Relaxed surfaces of Ba3CoO5 (I4/mcm)

Miller indices refer to the conventional cell with roughly a = 7.4 Å, c = 11.7 Å. A slab's termination, or an adsorbate's site, needn't be the most stable one. Unless it was free, the lattice is the bulk crystal's, which may come from another functional.

A (101) slab (24 Ba, 8 Co and 40 O atoms), relaxed in r2SCAN with the first 38 atoms held:
72
Lattice="7.2796 0 0 0 13.7365 0 0 0 28.1466" pbc="T T F"
O 0 1.082 9.737
O 3.64 7.95 9.737
O 4.646 3.162 9.85
O 1.006 10.03 9.85
Ba 4.921 0.403 10.823
Ba 1.281 7.271 10.823
O 2.634 5.007 11.003
O 6.273 11.875 11.003
Ba 0 3.551 11.28
Co 3.64 3.551 11.28
Co 0 10.42 11.28
Ba 3.64 10.42 11.28
O 2.634 2.096 11.557
O 6.273 8.964 11.557
Ba 4.921 6.7 11.737
Ba 1.281 13.568 11.737
O 4.646 3.941 12.71
O 1.006 10.809 12.71
O 0 6.021 12.823
O 3.64 12.889 12.823
O 6.273 1.233 12.937
O 2.634 8.101 12.937
Ba 2.359 5.342 13.91
Ba 5.998 12.21 13.91
O 1.006 3.078 14.09
O 4.646 9.946 14.09
Co 0 1.622 14.366
Ba 3.64 1.622 14.366
Ba 0 8.491 14.366
Co 3.64 8.491 14.366
O 1.006 0.167 14.643
O 4.646 7.035 14.643
Ba 5.998 4.771 14.823
Ba 2.359 11.639 14.823
O 6.273 2.012 15.796
O 2.634 8.88 15.796
O 3.64 4.092 15.91
O 0 10.96 15.91
O 3.629 3.146 7.112
O 2.151 11.869 7.227
O 5.691 6.058 7.262
Ba 5.824 2.442 7.52
Ba 2.393 9.246 7.815
O 1.045 7.025 8.041
O 4.717 13.641 7.954
Ba 3.332 5.296 8.203
Co 7.122 5.65 8.215
Co 3.575 12.275 8.229
O 0.61 4.036 8.267
O 4.553 10.742 8.453
Ba 7.154 12.426 8.519
Ba 2.315 1.776 8.564
Ba 5.857 8.447 8.692
O 2.777 12.727 9.792
O 6.485 5.963 9.892
O 4.436 12.946 15.756
O 0.862 6.184 15.854
Ba 5.063 10.463 16.955
Ba 1.325 3.395 17.082
Ba 3.766 6.483 17.127
O 6.367 8.167 17.196
O 3.03 1.134 17.382
Co 0.065 6.633 17.418
Co 3.797 13.258 17.432
Ba 0.308 13.613 17.445
O 2.594 11.883 17.604
O 6.203 5.267 17.693
Ba 1.248 9.661 17.83
Ba 5.096 2.731 18.126
O 1.489 7.037 18.42
O 5.228 12.848 18.386
O 0.011 2.027 18.534

A (101) slab with H2O added as an adsorbate (24 Ba, 8 Co, 2 H and 41 O atoms), relaxed in r2SCAN with the first 21 atoms held:
75
Lattice="7.2796 0 0 0 13.7365 0 0 0 28.1466" pbc="T T F"
O 3.629 3.146 7.112
O 2.151 11.869 7.227
O 5.691 6.058 7.262
Ba 5.824 2.442 7.52
Ba 2.393 9.246 7.815
O 1.045 7.025 8.041
O 4.717 13.641 7.954
Ba 3.332 5.296 8.203
Co 7.122 5.65 8.215
Co 3.575 12.275 8.229
O 0.61 4.036 8.267
O 4.553 10.742 8.453
Ba 7.154 12.426 8.519
Ba 2.315 1.776 8.564
Ba 5.857 8.447 8.692
O 0 1.082 9.737
O 3.64 7.95 9.737
O 2.777 12.727 9.792
O 4.646 3.162 9.85
O 6.485 5.963 9.892
O 1.006 10.03 9.85
Ba 4.889 0.458 10.862
Ba 1.303 7.289 10.9
O 2.554 4.95 10.984
O 6.299 11.893 11.008
Ba 7.229 3.588 11.136
Co 3.624 3.53 11.274
Co 7.252 10.39 11.282
Ba 3.657 10.488 11.291
O 2.633 2.06 11.496
O 6.191 8.966 11.455
Ba 4.916 6.656 11.817
Ba 1.328 13.599 11.822
O 4.637 3.955 12.69
O 0.925 10.731 12.742
O 3.65 12.72 12.775
O 7.264 6.102 12.922
O 6.259 1.193 13.072
O 2.633 8.145 13.139
Ba 2.358 5.273 13.933
Ba 5.987 12.201 13.903
O 1.052 3.034 14.193
O 4.774 9.874 14.278
Ba 7.251 8.315 14.415
Co 0.032 1.597 14.466
Co 3.701 8.459 14.533
Ba 3.671 1.592 14.596
O 1.066 0.136 14.701
O 4.663 6.958 14.693
Ba 2.353 11.54 14.834
Ba 6.068 4.66 14.894
O 4.411 12.921 15.757
O 6.365 1.956 15.948
O 0.936 6.16 15.905
O 3.682 4.073 15.993
O 2.847 8.885 16.076
O 7.258 11.003 16.21
Ba 5.043 10.4 17.051
O 6.38 8.11 17.232
O 2.968 1.154 17.302
Ba 1.434 3.483 17.268
Ba 3.806 6.372 17.348
Co 3.765 13.282 17.428
Ba 0.295 13.525 17.376
Co 0.098 6.598 17.465
O 6.337 5.149 17.709
O 2.595 11.914 17.673
Ba 1.263 9.621 17.955
Ba 4.988 2.75 18.229
O 5.196 13.115 18.431
O 1.44 7.057 18.53
O 0.103 1.945 18.973
O 3.164 4.366 19.066
H 0.497 1.929 19.849
H 2.685 4.801 19.778

A (101) slab with H2O added as an adsorbate (24 Ba, 8 Co, 2 H and 41 O atoms), relaxed in r2SCAN with the first 21 atoms held:
75
Lattice="7.2796 0 0 0 13.7365 0 0 0 28.1466" pbc="T T F"
O 3.629 3.146 7.112
O 2.151 11.869 7.227
O 5.691 6.058 7.262
Ba 5.824 2.442 7.52
Ba 2.393 9.246 7.815
O 1.045 7.025 8.041
O 4.717 13.641 7.954
Ba 3.332 5.296 8.203
Co 7.122 5.65 8.215
Co 3.575 12.275 8.229
O 0.61 4.036 8.267
O 4.553 10.742 8.453
Ba 7.154 12.426 8.519
Ba 2.315 1.776 8.564
Ba 5.857 8.447 8.692
O 0 1.082 9.737
O 3.64 7.95 9.737
O 2.777 12.727 9.792
O 4.646 3.162 9.85
O 6.485 5.963 9.892
O 1.006 10.03 9.85
Ba 4.89 0.46 10.866
Ba 1.303 7.289 10.899
O 2.558 4.954 10.984
O 6.297 11.891 11.009
Ba 7.229 3.589 11.129
Co 3.624 3.531 11.273
Co 7.252 10.389 11.281
Ba 3.657 10.488 11.293
O 2.626 2.066 11.49
O 6.194 8.962 11.455
Ba 4.916 6.657 11.817
Ba 1.33 13.601 11.825
O 4.637 3.953 12.69
O 0.927 10.731 12.741
O 3.651 12.725 12.774
O 7.266 6.091 12.923
O 6.271 1.195 13.076
O 2.625 8.137 13.134
Ba 2.358 5.267 13.93
Ba 5.986 12.197 13.904
O 1.063 3.03 14.224
O 4.763 9.872 14.259
Ba 7.249 8.321 14.416
Co 0.038 1.595 14.477
Co 3.694 8.457 14.527
Ba 3.682 1.586 14.617
O 1.069 0.134 14.717
O 4.66 6.957 14.694
Ba 2.352 11.537 14.834
Ba 6.072 4.66 14.89
O 4.403 12.921 15.76
O 0.944 6.158 15.907
O 6.358 1.948 15.954
O 3.69 4.065 16.001
O 2.836 8.885 16.067
O 7.251 10.979 16.181
Ba 5.039 10.389 17.054
O 6.38 8.099 17.228
Ba 1.439 3.471 17.283
Ba 3.797 6.382 17.338
O 3.014 1.144 17.353
Co 3.778 13.256 17.446
Ba 0.281 13.508 17.378
Co 0.107 6.595 17.466
O 6.347 5.144 17.71
O 2.568 11.915 17.653
Ba 1.253 9.622 17.95
Ba 4.991 2.8 18.224
O 5.209 12.941 18.42
O 1.442 7.069 18.531
O 0.086 1.921 18.961
O 3.152 4.403 19.061
H 0.451 1.876 19.848
H 2.695 4.845 19.782

A (101) slab (24 Ba, 8 Co and 40 O atoms), relaxed in r2SCAN with the first 21 atoms held:
72
Lattice="7.2796 0 0 0 13.7365 0 0 0 28.1466" pbc="T T F"
O 3.629 3.146 7.112
O 2.151 11.869 7.227
O 5.691 6.058 7.262
Ba 5.824 2.442 7.52
Ba 2.393 9.246 7.815
O 1.045 7.025 8.041
O 4.717 13.641 7.954
Ba 3.332 5.296 8.203
Co 7.122 5.65 8.215
Co 3.575 12.275 8.229
O 0.61 4.036 8.267
O 4.553 10.742 8.453
Ba 7.154 12.426 8.519
Ba 2.315 1.776 8.564
Ba 5.857 8.447 8.692
O 0 1.082 9.737
O 3.64 7.95 9.737
O 2.777 12.727 9.792
O 4.646 3.162 9.85
O 6.485 5.963 9.892
O 1.006 10.03 9.85
Ba 4.903 0.481 10.865
Ba 1.304 7.275 10.898
O 2.584 4.974 10.979
O 6.275 11.873 11.019
Ba 7.237 3.592 11.116
Co 3.617 3.532 11.275
Co 7.26 10.387 11.283
Ba 3.666 10.511 11.305
O 2.58 2.092 11.471
O 6.231 8.94 11.49
Ba 4.921 6.628 11.815
Ba 1.326 13.606 11.822
O 4.58 3.924 12.734
O 0.975 10.755 12.709
O 3.674 12.84 12.825
O 7.274 5.955 12.868
O 6.418 1.243 12.972
O 2.579 8.082 13.174
Ba 6.008 12.204 13.915
Ba 2.326 5.253 13.967
O 4.709 9.898 14.156
Ba 7.231 8.35 14.388
Co 0.026 1.577 14.499
O 1.127 2.994 14.478
Co 3.701 8.464 14.502
Ba 3.657 1.475 14.62
O 4.72 6.996 14.681
O 1.009 0.087 14.781
Ba 6.046 4.626 14.891
Ba 2.338 11.521 14.862
O 6.117 1.918 15.785
O 0.801 6.224 15.833
O 4.419 12.828 15.787
O 2.936 8.866 16.097
O 0.022 10.718 16.059
O 3.719 4.257 16.23
Ba 5.094 10.381 17.064
Ba 1.434 3.474 17.309
Ba 3.955 6.511 17.29
O 3.087 1.104 17.359
O 6.375 8.053 17.423
Co 0.131 6.553 17.485
Co 3.804 13.198 17.473
Ba 0.348 13.55 17.531
O 2.579 11.868 17.685
O 6.376 5.112 17.769
Ba 1.296 9.551 17.934
Ba 5.144 2.68 18.228
O 5.233 12.853 18.441
O 1.58 6.875 18.467
O 0.066 1.957 18.572
